Relaxed structures from a DFT study of an interstitial N2 molecule in amorphous In-Ga-Zn oxide (In:Ga:Zn = 10:1:1)

They can include metastable forms and reference structures, such as a clean host or a free molecule. Learned potentials proposed many of the starting structures, and made any amorphous part.

A periodic cell (Ga6In60N2O105Zn6), relaxed in r2SCAN:
179
Lattice="13.4252 0 0 0 13.4252 0 0 0 13.4252" pbc="T T T"
O 6.985 5.66 0.091
N 4.927 7.655 0.078
O 6.252 10.457 0.067
O 5.782 0.296 0.231
In 10.418 3.27 0.195
O 11.434 12.42 0.153
O 12.389 3.888 0.32
In 0.436 2.36 0.567
O 1.842 0.446 0.701
O 0.714 6.201 0.672
O 9.882 1.382 0.815
In 9.048 6.028 0.78
O 2.865 9.222 0.792
In 2.528 7.122 1.006
O 11.019 6.844 1.143
In 3.902 13.222 1.171
In 6.148 2.256 1.269
O 0.915 11.148 1.454
In 7.24 12.72 1.467
O 3.826 5.495 1.615
O 4.146 1.941 1.693
In 12.345 10.601 1.691
O 9.46 4.226 1.823
In 5.848 5.932 1.812
O 10.438 9.684 1.755
In 3.004 3.622 1.862
In 12.778 5.195 1.891
In 11.069 0.193 1.995
In 5.598 9.934 2.074
O 12.942 1.293 2.16
O 0.997 3.661 2.263
O 5.463 12.043 2.41
O 7.246 1.142 2.59
O 6.243 3.975 2.591
O 9.001 12.43 2.602
In 0.887 13.075 2.622
O 7.927 6.315 2.696
In 2.229 10.001 2.722
O 5.609 7.773 2.775
O 2.82 12.2 2.824
O 7.479 9.68 2.912
O 2.262 7.715 3.003
In 11.144 7.897 2.967
O 12.279 12.246 2.99
O 12.822 9.104 3.128
In 8.185 4.284 3.425
In 9.321 10.493 3.409
Ga 7.588 7.938 3.543
O 12.587 6.431 3.552
O 11.91 3.808 3.708
O 4.213 9.886 3.674
O 1.723 1.146 3.92
In 8.546 0.623 4.046
O 10.603 0.902 4.049
In 0.198 2.561 3.953
O 9.482 8.361 4.141
Zn 5.271 4.075 4.307
In 3.924 7.827 4.33
O 3.507 3.392 4.353
In 0.599 7.899 4.439
In 4.126 12.02 4.421
O 1.705 9.666 4.718
Zn 10.749 2.731 4.783
O 4.667 0.656 4.946
O 8.755 2.792 4.863
O 4.526 5.816 4.925
Ga 3.141 1.672 4.967
O 10.271 11.364 5.006
O 0.835 4.201 5.144
In 11.724 12.826 5.112
O 6.907 4.622 5.276
In 12.459 5.224 5.321
O 7.097 7.68 5.302
O 0.249 12.348 5.288
In 2.625 5.016 5.611
O 2.274 7.108 5.672
O 7.978 13.26 5.84
O 12.655 1.424 5.853
O 5.425 11.5 5.947
O 13.103 7.02 6.143
O 8.076 10.013 6.09
O 2.735 12.188 6.221
In 6.123 9.583 6.34
In 1.068 10.701 6.344
Ga 7.812 3.428 6.389
O 11.128 3.977 6.433
In 5.944 6.298 6.446
O 4.62 8.159 6.392
In 8.925 8.174 6.424
In 6.057 0.257 6.458
O 10.496 6.865 6.478
O 2.267 1.811 6.607
In 9.089 11.646 6.713
In 0.966 0.213 6.787
O 12.75 9.634 6.93
O 6.725 2.189 7.196
Ga 11.92 8.027 7.215
O 10.905 12.451 7.486
In 12.188 2.541 7.572
O 8.591 4.542 7.605
In 2.759 7.848 7.563
O 2.713 5.093 7.725
In 3.934 11.369 7.744
O 0.116 4.095 7.909
O 7.124 7.481 7.925
In 10.484 5.419 7.973
O 10.254 9.155 7.985
O 2.371 9.866 7.964
Zn 12.026 10.984 8.118
O 0.418 12.021 8.069
O 5.701 4.927 8.191
O 5.279 13.012 8.245
In 1.912 3.03 8.314
O 5.678 10.164 8.373
O 8.373 11.953 8.68
O 0.311 1.525 8.781
O 12.182 6.99 8.779
O 10.781 1.704 8.913
O 3.794 2.42 8.925
In 5.905 2.872 9.032
In 0.497 5.663 9.091
In 7.583 5.702 9.084
O 4.144 7.329 9.225
Zn 6.549 11.794 9.204
In 9.878 13.235 9.208
O 1.466 7.494 9.315
In 3.946 5.22 9.46
O 11.007 4.279 9.644
O 9.429 6.598 9.648
In 5.957 8.468 9.584
O 3.122 12.052 9.601
In 1.289 11.095 9.732
In 4.014 0.477 9.776
In 9.727 8.783 9.947
O 12.597 10.273 9.944
O 7.641 3.768 10.143
O 5.848 1.272 10.323
In 9.533 2.873 10.292
O 2.023 4.417 10.298
In 13.115 8.253 10.448
In 12.45 1.387 10.472
O 6.511 6.438 10.74
O 7.711 9.081 10.661
O 11.343 12.975 10.729
O 8.766 0.856 10.767
In 2.99 8.11 10.859
O 4.785 4.027 10.975
In 10.988 5.814 11.076
O 13.151 6.036 11.095
O 4.607 9.438 11.076
O 6.293 11.853 11.146
O 1.441 9.441 11.216
O 11.181 7.905 11.314
O 2.997 1.088 11.472
Zn 3.172 3.01 11.535
O 9.965 10.291 11.661
O 0.812 12.042 11.717
O 10.905 2.223 11.76
In 12.018 11.288 11.813
In 6.917 0.606 11.889
In 6.61 4.404 11.922
Zn 7.633 7.4 11.896
O 0.229 1.435 12.108
In 7.938 10.698 12.112
Ga 4.96 10.932 12.138
Ga 1.619 0.211 12.283
In 1.236 5.235 12.304
O 2.78 6.684 12.295
O 9.684 4.89 12.415
In 10.089 0.254 12.469
N 5.707 8.03 12.832
O 7.095 2.615 12.887
O 3.532 11.766 12.941
In 1.723 10.54 13.031
O 8.283 12.614 12.986
O 12.57 9.728 13.13
O 2.15 3.524 13.164
O 8.753 7.922 13.257
In 10.697 8.683 13.25

A periodic cell (Ga6In60N2O105Zn6), relaxed in HSE06:
179
Lattice="13.4252 0 0 0 13.4252 0 0 0 13.4252" pbc="T T T"
O 6.973 5.623 0.124
N 4.928 7.69 0.083
O 6.259 10.408 0.057
O 5.785 0.314 0.249
In 10.383 3.267 0.219
O 11.418 12.436 0.155
O 12.334 3.918 0.328
In 0.386 2.424 0.477
O 0.753 6.245 0.546
O 1.917 0.461 0.667
O 9.896 1.376 0.839
In 9.037 6.011 0.782
O 2.833 9.227 0.796
In 2.547 7.15 0.979
O 11.03 6.832 1.153
In 3.932 13.209 1.16
In 6.175 2.28 1.289
O 0.933 11.165 1.441
In 3.028 3.662 1.485
O 3.863 5.514 1.509
In 7.241 12.734 1.481
O 4.165 2.011 1.656
In 12.765 5.35 1.736
In 12.38 10.587 1.719
O 9.427 4.222 1.823
O 10.464 9.689 1.765
In 5.877 5.906 1.867
In 11.156 0.213 1.962
O 13.013 1.322 2.078
O 1.075 3.74 2.094
In 5.636 9.921 2.08
O 5.479 12.018 2.377
O 7.246 1.149 2.599
O 8.973 12.417 2.608
In 0.958 13.133 2.56
O 6.257 3.964 2.658
O 7.959 6.303 2.722
In 2.239 10.018 2.716
O 5.635 7.76 2.771
O 2.851 12.227 2.81
O 7.49 9.664 2.933
O 2.283 7.69 2.991
In 11.137 7.887 2.981
O 12.372 12.272 2.978
O 12.824 9.049 3.086
In 9.324 10.497 3.388
In 8.221 4.277 3.474
O 12.582 6.386 3.499
Ga 7.633 7.928 3.565
O 4.208 9.864 3.637
In 0.336 2.698 3.766
O 11.956 3.705 3.784
O 1.713 1.2 3.94
In 8.589 0.645 4.012
O 10.634 0.859 3.963
O 9.5 8.38 4.134
In 3.952 7.809 4.302
Zn 5.281 3.978 4.377
In 0.622 7.883 4.406
In 4.152 11.975 4.422
O 1.601 9.702 4.66
Zn 10.888 2.59 4.936
O 8.842 2.794 4.897
O 3.647 3.284 4.944
O 4.572 5.819 4.868
O 4.604 0.587 5.013
O 10.249 11.37 5.001
O 0.925 4.249 5.06
In 11.696 12.804 5.054
Ga 3.055 1.56 5.173
O 6.958 4.609 5.296
In 12.511 5.175 5.277
O 7.142 7.696 5.322
O 0.194 12.46 5.445
In 2.691 5.042 5.644
O 2.309 7.134 5.674
O 8.004 13.316 5.805
O 5.548 11.508 5.882
O 12.274 1.412 6.119
O 13.097 6.997 6.063
O 2.817 11.97 6.115
O 8.093 10.026 6.178
In 6.134 9.599 6.329
In 1.069 10.757 6.329
In 6.079 0.239 6.435
Ga 7.856 3.412 6.409
In 5.983 6.295 6.406
O 4.656 8.159 6.359
O 11.144 4.109 6.482
O 10.487 6.95 6.498
In 8.928 8.22 6.492
In 9.064 11.707 6.705
O 2.095 1.59 6.767
O 12.774 9.628 6.904
In 0.517 0.31 7.052
O 6.749 2.179 7.211
Ga 11.968 8.018 7.166
In 2.794 7.895 7.543
O 8.604 4.543 7.633
O 10.851 12.376 7.59
O 2.684 5.12 7.74
In 3.92 11.35 7.725
In 12.026 2.708 7.765
O 0.146 4.094 7.882
O 7.139 7.467 7.936
In 10.462 5.502 7.976
O 2.346 9.863 7.982
O 10.291 9.189 8.063
Zn 11.958 10.876 8.149
O 0.369 11.975 8.146
O 5.707 4.93 8.163
O 5.238 13.007 8.199
In 1.899 3.027 8.281
O 5.649 10.156 8.357
O 8.28 12.05 8.636
O 12.217 6.988 8.731
O 0.17 1.585 8.878
O 3.767 2.438 8.928
O 10.67 1.689 8.991
In 5.898 2.864 9.02
In 0.543 5.691 9.011
In 7.579 5.688 9.083
O 4.161 7.348 9.2
Zn 6.493 11.802 9.201
In 9.819 13.215 9.249
O 1.483 7.51 9.306
In 3.968 5.248 9.411
O 10.993 4.26 9.604
In 5.977 8.474 9.565
O 3.108 12.04 9.57
In 3.985 0.464 9.712
O 9.436 6.591 9.667
In 1.291 11.066 9.75
In 9.756 8.777 9.988
O 12.589 10.235 9.998
O 7.62 3.763 10.156
O 2.04 4.451 10.245
O 5.804 1.259 10.306
In 9.489 2.873 10.333
In 13.12 8.231 10.427
In 12.361 1.343 10.544
O 6.538 6.421 10.744
O 7.725 9.078 10.655
O 8.725 0.85 10.831
In 3.01 8.14 10.824
O 11.274 12.948 10.776
O 4.79 4.05 10.92
O 13.158 6.02 11.024
In 11.006 5.785 11.063
O 4.64 9.418 11.068
O 1.454 9.434 11.227
O 6.293 11.841 11.153
O 11.202 7.872 11.331
O 2.939 1.077 11.379
Zn 3.161 2.991 11.351
O 9.948 10.264 11.698
O 0.814 12.033 11.726
O 10.86 2.225 11.792
In 12.008 11.278 11.837
In 6.867 0.614 11.887
In 6.577 4.426 11.92
Zn 7.678 7.408 11.864
O 0.19 1.387 12.128
In 7.928 10.698 12.118
Ga 4.975 10.902 12.14
In 1.306 5.305 12.179
Ga 1.619 0.207 12.272
O 2.838 6.718 12.256
O 9.706 4.887 12.413
In 10.031 0.238 12.506
O 7.033 2.632 12.878
N 5.753 7.974 12.862
O 3.556 11.746 12.934
O 2.109 3.527 12.983
In 1.739 10.551 13.028
O 8.246 12.599 13.005
O 12.547 9.741 13.159
O 8.788 7.877 13.257
In 10.703 8.682 13.262
